Relaxed structures: Fd-3m Mg2GeO4(110) on Pnma LaScO3(100)

1 cell of Mg2GeO4(110) on 1 of LaScO3(100), with [1-10] along [001]; the film is strained by −1.7% and −2.4% in the plane and +1.5% along its normal. The learned potential PET-MAD placed the film on the substrate, for up to three pairs of terminations. DFT then relaxed up to 6 Å on each side of the interface, with the rest of the substrate held and the rest of the film rigid, and the same atoms of each slab alone.

The interface (14 Ge, 14 La, 28 Mg, 98 O and 14 Sc atoms), relaxed in r2SCAN+rVV10:
168
Lattice="5.6724 0 0 0 8.0829 0 0 0 53.76" pbc="T T F"
O 3.719 0.116 6.689
O 3.719 3.926 6.686
O 0.506 2.023 7.32
La 2.951 6.065 7.405
Sc 5.505 0.099 7.626
Sc 5.503 3.946 7.625
La 2.805 2.026 7.717
O 5.271 6.064 7.705
O 1.635 4.442 8.722
O 1.635 7.681 8.723
O 4.559 0.4 9.34
O 4.556 3.637 9.339
O 2.276 2.022 10.239
La 0.1 6.063 10.166
Sc 2.808 0.011 10.429
Sc 2.808 4.032 10.43
O 3.377 6.063 10.56
La 5.62 2.022 10.741
O 1.157 4.469 11.626
O 1.157 7.655 11.626
O 3.993 0.427 12.158
O 3.993 3.614 12.158
La 2.774 6.062 13.085
O 0.564 2.021 13.151
Sc 0 0 13.339
Sc 0 4.041 13.339
O 5.108 6.062 13.527
La 2.898 2.021 13.593
O 1.679 4.469 14.519
O 1.679 7.655 14.519
O 4.516 0.427 15.052
O 4.516 3.614 15.052
O 2.272 2.021 16.044
La 0.062 6.062 15.978
Sc 2.836 0 16.232
Sc 2.836 4.041 16.232
O 3.4 6.062 16.42
La 5.61 2.021 16.486
O 1.157 4.469 17.412
O 1.157 7.655 17.412
O 3.993 0.427 17.945
O 3.993 3.614 17.945
O 0.564 2.021 18.937
La 2.774 6.062 18.871
Sc 0 0 19.125
Sc 0 4.041 19.125
O 5.108 6.062 19.313
La 2.898 2.021 19.379
O 1.679 4.469 20.305
O 1.679 7.655 20.305
O 4.522 0.399 20.836
O 4.532 3.634 20.837
O 2.28 2.023 21.768
La 0.053 6.047 21.775
Sc 2.844 0.031 21.997
Sc 2.864 4.024 22.027
La 5.608 1.997 22.224
O 3.388 6.072 22.204
O 1.252 4.491 23.223
O 1.19 7.64 23.184
O 4.032 3.513 23.696
O 3.947 0.442 23.76
O 0.597 2.017 24.606
La 2.697 6.227 24.568
Sc 0.02 3.985 24.782
O 5.149 5.998 24.758
Sc 0.009 0.026 24.878
La 2.821 2.026 25.376
O 1.764 7.958 26.14
O 1.735 4.394 26.189
O 4.566 3.876 26.525
O 4.613 7.908 26.537
Mg 4.817 5.869 26.682
O 3.254 1.962 27.841
Mg 0.428 0.026 27.86
O 0.483 2 27.89
Ge 1.851 4.978 27.878
O 3.282 5.995 27.889
Mg 3.207 8.014 27.871
Ge 4.717 2.935 28.017
O 0.468 6.048 28.027
Mg 1.86 1.978 29.319
O 1.867 3.993 29.34
O 4.688 4.015 29.416
Mg 4.686 6.074 29.435
O 1.846 8.035 29.37
O 4.671 8.079 29.394
O 0.46 1.987 30.847
O 3.245 1.99 30.841
Ge 4.688 0.972 30.864
Mg 0.441 4.007 30.856
Mg 3.266 4.008 30.861
O 0.417 6.031 30.878
O 3.276 6.033 30.86
Ge 1.845 7.064 30.853
Mg 1.85 1.99 32.333
O 1.849 4.035 32.322
O 4.688 3.986 32.323
Mg 4.687 6.031 32.334
O 1.85 8.027 32.345
O 4.686 8.076 32.344
O 0.46 2.005 33.809
O 3.24 2.007 33.809
Ge 4.687 3.016 33.809
Ge 1.85 5.004 33.809
O 0.404 6.015 33.81
O 3.296 6.015 33.81
Mg 0.432 8.051 33.809
Mg 3.268 8.053 33.809
Mg 1.851 1.989 35.285
O 1.85 4.034 35.295
O 4.687 3.986 35.296
Mg 4.686 6.031 35.284
O 1.851 8.028 35.274
O 4.686 8.076 35.273
Ge 4.686 0.963 36.76
O 0.46 1.974 36.761
O 3.24 1.974 36.761
Mg 0.432 4.011 36.76
Mg 3.269 4.01 36.76
O 0.404 6.048 36.759
O 3.296 6.046 36.76
Ge 1.851 7.058 36.76
Mg 1.85 1.99 38.235
O 1.849 4.035 38.224
O 4.688 3.986 38.225
Mg 4.687 6.031 38.236
O 1.85 8.027 38.247
O 4.686 8.076 38.246
O 0.46 2.005 39.711
O 3.24 2.007 39.71
Ge 4.687 3.016 39.711
Ge 1.85 5.004 39.711
O 0.404 6.015 39.712
O 3.296 6.015 39.711
Mg 0.432 8.051 39.711
Mg 3.268 8.053 39.711
Mg 1.851 1.989 41.187
O 1.85 4.034 41.197
O 4.687 3.986 41.198
Mg 4.686 6.031 41.186
O 1.851 8.028 41.176
O 4.686 8.076 41.175
Mg 0.397 3.974 42.644
Mg 3.303 3.974 42.644
Ge 4.685 0.973 42.664
O 0.466 1.964 42.654
O 3.233 1.965 42.655
O 0.435 6.031 42.689
O 3.263 6.03 42.691
Ge 1.849 7.095 42.673
O 1.849 3.975 44.035
O 4.687 4.046 44.143
Mg 4.685 6.05 44.14
O 4.684 8.04 44.1
Mg 1.85 1.964 44.227
O 1.85 7.986 44.225
Ge 1.851 5.158 45.246
O 0.445 2.018 45.584
O 3.253 2.022 45.587
Mg 0.32 0.091 45.669
Mg 3.381 0.094 45.676
Ge 4.687 3.011 45.694
O 0.463 6.031 45.673
O 3.239 6.03 45.678
O 4.689 7.739 47.012
O 4.692 3.994 47.098
Mg 4.69 5.858 47.081

The strained slab of Fd-3m Mg2GeO4(110) alone (14 Ge, 28 Mg and 56 O atoms), relaxed in r2SCAN+rVV10:
98
Lattice="5.6724 0 0 0 8.0829 0 0 0 33.6" pbc="T T F"
Mg 4.652 5.746 6.5
O 4.484 7.6 6.65
O 0.045 4.029 6.764
O 2.979 4.972 6.993
O 3.271 2.167 7.82
Ge 1.497 4.691 7.771
Mg 3.358 0.249 7.923
Mg 0.296 8.044 7.869
O 0.406 1.849 8.017
Ge 4.779 3.001 7.951
O 0.504 6.125 7.975
Mg 1.845 1.99 9.319
O 1.911 8.022 9.296
O 1.766 3.981 9.37
O 4.685 4.085 9.383
Mg 4.801 6.092 9.442
O 4.661 8.062 9.446
O 3.245 2.003 10.83
Mg 3.249 4.026 10.804
O 3.308 6.041 10.798
Ge 1.884 7.082 10.821
Ge 4.691 0.998 10.882
O 0.465 1.986 10.867
Mg 0.426 4.006 10.87
O 0.459 6.053 10.889
Mg 1.857 1.995 12.322
O 1.857 4.04 12.311
O 4.695 3.991 12.312
Mg 4.694 6.036 12.323
O 1.858 8.033 12.334
O 4.694 8.081 12.334
O 0.467 2.01 13.798
O 3.248 2.012 13.798
Ge 4.695 3.022 13.799
Ge 1.857 5.009 13.798
O 0.411 6.02 13.799
O 3.303 6.021 13.799
Mg 0.44 8.057 13.799
Mg 3.276 8.058 13.798
Mg 1.858 1.995 15.274
O 1.858 4.039 15.284
O 4.694 3.991 15.285
Mg 4.693 6.036 15.273
O 1.859 8.033 15.263
O 4.693 8.082 15.262
Ge 4.694 0.968 16.749
O 0.467 1.979 16.75
O 3.248 1.979 16.75
Mg 0.44 4.016 16.749
Mg 3.276 4.015 16.749
O 0.412 6.053 16.748
O 3.304 6.051 16.749
Ge 1.859 7.063 16.749
Mg 1.857 1.995 18.224
O 1.857 4.04 18.213
O 4.695 3.991 18.214
Mg 4.694 6.036 18.225
O 1.858 8.033 18.236
O 4.694 8.081 18.235
O 0.467 2.01 19.7
O 3.248 2.012 19.699
Ge 4.695 3.022 19.7
Ge 1.857 5.009 19.7
O 0.411 6.02 19.701
O 3.303 6.021 19.7
Mg 0.44 8.057 19.7
Mg 3.276 8.058 19.7
Mg 1.858 1.995 21.176
O 1.858 4.039 21.186
O 4.694 3.991 21.187
Mg 4.693 6.036 21.175
O 1.859 8.033 21.165
O 4.693 8.082 21.164
O 0.474 1.97 22.643
O 3.241 1.97 22.644
Mg 0.405 3.979 22.633
Mg 3.311 3.979 22.633
Ge 4.693 0.978 22.653
O 0.443 6.037 22.678
O 3.27 6.035 22.68
Ge 1.856 7.1 22.662
O 1.857 3.981 24.024
O 4.694 4.052 24.132
Mg 4.692 6.056 24.129
O 4.692 8.045 24.089
Mg 1.858 1.97 24.216
O 1.858 7.991 24.214
Ge 1.859 5.163 25.235
O 0.453 2.023 25.573
O 3.261 2.027 25.577
Mg 0.328 0.096 25.659
Mg 3.389 0.099 25.665
Ge 4.695 3.016 25.683
O 0.47 6.036 25.663
O 3.247 6.035 25.667
O 4.697 7.744 27.001
O 4.7 3.999 27.087
Mg 4.697 5.864 27.07

The interface (14 Ge, 14 La, 28 Mg, 98 O and 14 Sc atoms), relaxed in r2SCAN+rVV10:
168
Lattice="5.6724 0 0 0 8.0829 0 0 0 56" pbc="T T F"
O 3.719 0.116 7.184
O 3.719 3.926 7.181
O 0.506 2.023 7.814
La 2.951 6.065 7.9
Sc 5.505 0.099 8.121
Sc 5.503 3.946 8.12
La 2.805 2.026 8.212
O 5.271 6.064 8.2
O 1.635 4.442 9.217
O 1.635 7.681 9.218
O 4.559 0.4 9.835
O 4.556 3.637 9.834
O 2.276 2.022 10.734
La 0.1 6.063 10.661
Sc 2.808 0.011 10.924
Sc 2.808 4.032 10.924
O 3.377 6.063 11.055
La 5.62 2.022 11.236
O 1.157 4.469 12.121
O 1.157 7.655 12.121
O 3.993 0.427 12.653
O 3.993 3.614 12.653
O 0.564 2.021 13.646
La 2.774 6.062 13.58
Sc 0 0 13.834
Sc 0 4.041 13.834
O 5.108 6.062 14.022
La 2.898 2.021 14.087
O 1.679 4.469 15.014
O 1.679 7.655 15.014
O 4.516 0.427 15.546
O 4.516 3.614 15.546
O 2.272 2.021 16.539
La 0.062 6.062 16.473
Sc 2.836 0 16.727
Sc 2.836 4.041 16.727
O 3.4 6.062 16.915
La 5.61 2.021 16.981
O 1.157 4.469 17.907
O 1.157 7.655 17.907
O 3.993 0.427 18.439
O 3.993 3.614 18.439
O 0.564 2.021 19.432
La 2.774 6.062 19.366
Sc 0 0 19.62
Sc 0 4.041 19.62
O 5.108 6.062 19.808
La 2.898 2.021 19.874
O 1.679 4.469 20.8
O 1.679 7.655 20.8
O 4.512 0.411 21.334
O 4.496 3.627 21.328
La 0.049 6.055 22.204
O 2.292 2.013 22.335
Sc 2.856 0.012 22.519
Sc 2.824 4.032 22.533
O 3.376 6.061 22.683
La 5.598 2.032 22.788
O 1.041 4.406 23.587
O 1.14 7.655 23.654
O 4.014 0.391 24.303
O 3.974 3.628 24.271
La 2.863 6.138 25.128
O 0.518 2.007 25.186
Sc 0.029 4.098 25.334
Sc 0.178 8.007 25.358
O 5.136 6.081 25.683
La 2.809 2.008 25.765
O 1.859 4.359 26.214
O 1.899 7.868 26.407
O 4.989 3.295 27.542
Mg 1.327 4.092 27.967
O 2.29 2.475 28.142
Ge 4.424 3.72 29.124
O 2.995 4.807 29.221
O 0.345 0.547 29.341
O 3.178 0.389 29.438
Ge 1.819 1.467 29.428
O 0.209 4.856 29.391
Mg 0.31 6.758 29.603
Mg 3.145 6.641 29.67
O 4.49 2.739 30.649
Mg 4.587 0.722 30.725
Mg 1.659 4.61 30.819
O 1.685 2.598 30.852
O 1.699 6.653 30.967
O 4.573 6.699 30.953
O 0.259 0.643 32.313
O 3.165 0.645 32.317
Mg 0.281 2.646 32.298
Mg 3.122 2.653 32.283
O 0.308 4.638 32.343
O 3.1 4.66 32.306
Ge 4.55 5.654 32.37
Ge 1.716 7.733 32.373
Mg 4.544 0.627 33.803
O 1.709 2.623 33.792
O 4.543 2.672 33.792
Mg 1.709 4.668 33.804
O 1.708 6.713 33.814
O 4.545 6.664 33.815
O 0.262 0.644 35.278
O 3.154 0.642 35.279
Ge 1.709 1.653 35.279
Ge 4.544 3.641 35.279
O 0.318 4.652 35.279
O 3.098 4.652 35.279
Mg 0.29 6.69 35.279
Mg 3.127 6.689 35.279
O 1.707 6.714 36.743
O 4.546 6.665 36.743
Mg 4.545 0.626 36.755
O 1.708 2.623 36.765
O 4.544 2.671 36.765
Mg 1.708 4.668 36.754
O 0.262 0.611 38.23
O 3.154 0.611 38.23
Mg 0.29 2.647 38.23
Mg 3.126 2.648 38.23
O 0.318 4.683 38.229
O 3.098 4.685 38.229
Ge 4.545 5.695 38.23
Ge 1.708 7.683 38.229
Mg 4.544 0.627 39.705
O 1.709 2.623 39.694
O 4.543 2.672 39.694
Mg 1.709 4.668 39.706
O 1.708 6.713 39.716
O 4.545 6.664 39.716
O 0.262 0.644 41.18
O 3.154 0.642 41.18
Ge 1.709 1.653 41.181
Ge 4.544 3.641 41.18
O 0.318 4.652 41.181
O 3.098 4.652 41.181
Mg 0.29 6.69 41.18
Mg 3.127 6.689 41.181
O 1.707 6.714 42.644
O 4.546 6.665 42.645
Mg 4.545 0.626 42.656
O 1.708 2.623 42.667
O 4.544 2.671 42.667
Mg 1.708 4.668 42.656
O 3.151 0.649 44.144
O 0.247 0.651 44.149
O 3.109 4.631 44.118
Ge 4.538 5.642 44.078
Ge 1.694 7.741 44.074
Mg 3.138 2.647 44.157
Mg 0.293 2.657 44.183
O 0.322 4.663 44.167
O 1.704 6.644 45.459
O 4.487 6.723 45.461
O 1.738 2.592 45.603
Mg 1.799 4.599 45.694
Mg 4.457 0.734 45.764
O 4.636 2.727 45.822
Mg 0.24 6.616 46.702
Mg 3.094 6.745 46.795
Ge 1.514 1.483 47.026
O 0.197 0.347 47.06
O 2.969 0.528 47.143
O 3.227 4.892 47.145
O 0.436 4.856 47.33
Ge 4.812 3.588 47.435
O 0.898 2.588 48.215
Mg 2.226 3.921 48.51
O 3.941 3.117 48.837

The strained slab of Fd-3m Mg2GeO4(110) alone (14 Ge, 28 Mg and 56 O atoms), relaxed in r2SCAN+rVV10:
98
Lattice="5.6724 0 0 0 8.0829 0 0 0 34.56" pbc="T T F"
O 5.16 3.113 6.677
Mg 1.201 3.938 7.005
O 2.524 2.59 7.281
Ge 4.271 3.582 8.067
O 2.976 4.861 8.161
O 3.213 0.352 8.445
O 0.436 0.545 8.352
O 0.186 4.906 8.362
Ge 1.897 1.492 8.472
Mg 0.329 6.76 8.702
Mg 3.183 6.617 8.796
Mg 4.625 0.741 9.744
O 4.452 2.733 9.684
Mg 1.614 4.61 9.813
O 1.678 2.604 9.896
O 1.717 6.654 10.042
O 4.605 6.73 10.041
Mg 0.276 2.656 11.345
Mg 3.122 2.666 11.323
O 3.094 4.671 11.334
O 0.266 0.658 11.359
O 3.17 0.659 11.355
O 0.31 4.638 11.385
Ge 4.552 5.651 11.428
Ge 1.722 7.749 11.432
O 1.71 2.631 12.841
O 4.544 2.68 12.84
Mg 4.544 0.635 12.851
Mg 1.709 4.676 12.852
O 1.709 6.721 12.862
O 4.545 6.672 12.863
O 3.155 0.65 14.327
O 0.263 0.652 14.326
Ge 1.71 1.661 14.327
Ge 4.545 3.649 14.327
O 0.318 4.66 14.327
O 3.099 4.66 14.327
Mg 0.291 6.697 14.327
Mg 3.127 6.696 14.327
Mg 4.545 0.634 15.803
O 1.709 2.631 15.813
O 4.545 2.679 15.813
Mg 1.708 4.676 15.802
O 1.708 6.721 15.791
O 4.546 6.673 15.791
O 0.263 0.618 17.278
O 3.154 0.619 17.278
Mg 0.291 2.655 17.278
Mg 3.127 2.656 17.277
O 0.319 4.691 17.277
O 3.099 4.693 17.277
Ge 4.546 5.703 17.278
Ge 1.708 7.691 17.277
O 1.71 2.631 18.742
O 4.544 2.68 18.742
Mg 4.544 0.635 18.753
Mg 1.709 4.676 18.754
O 1.709 6.721 18.764
O 4.545 6.672 18.764
O 3.155 0.65 20.228
O 0.263 0.652 20.228
Ge 1.71 1.661 20.229
Ge 4.545 3.649 20.228
O 0.318 4.66 20.229
O 3.099 4.66 20.229
Mg 0.291 6.697 20.228
Mg 3.127 6.696 20.229
Mg 4.545 0.634 21.704
O 1.709 2.631 21.715
O 4.545 2.679 21.715
Mg 1.708 4.676 21.704
O 1.708 6.721 21.692
O 4.546 6.673 21.693
Ge 4.539 5.65 23.126
Ge 1.695 7.749 23.122
O 0.248 0.659 23.197
O 3.152 0.657 23.192
Mg 0.294 2.665 23.231
Mg 3.139 2.655 23.205
O 3.109 4.639 23.166
O 0.323 4.671 23.215
O 1.705 6.651 24.507
O 4.488 6.731 24.509
O 1.739 2.6 24.651
Mg 1.8 4.607 24.742
Mg 4.457 0.742 24.812
O 4.637 2.735 24.87
Mg 0.241 6.624 25.75
Mg 3.095 6.753 25.843
O 0.197 0.355 26.108
Ge 1.514 1.491 26.074
O 2.97 0.536 26.191
O 3.228 4.899 26.193
O 0.436 4.864 26.378
Ge 4.813 3.596 26.483
O 0.899 2.596 27.263
Mg 2.227 3.929 27.558
O 3.942 3.125 27.885
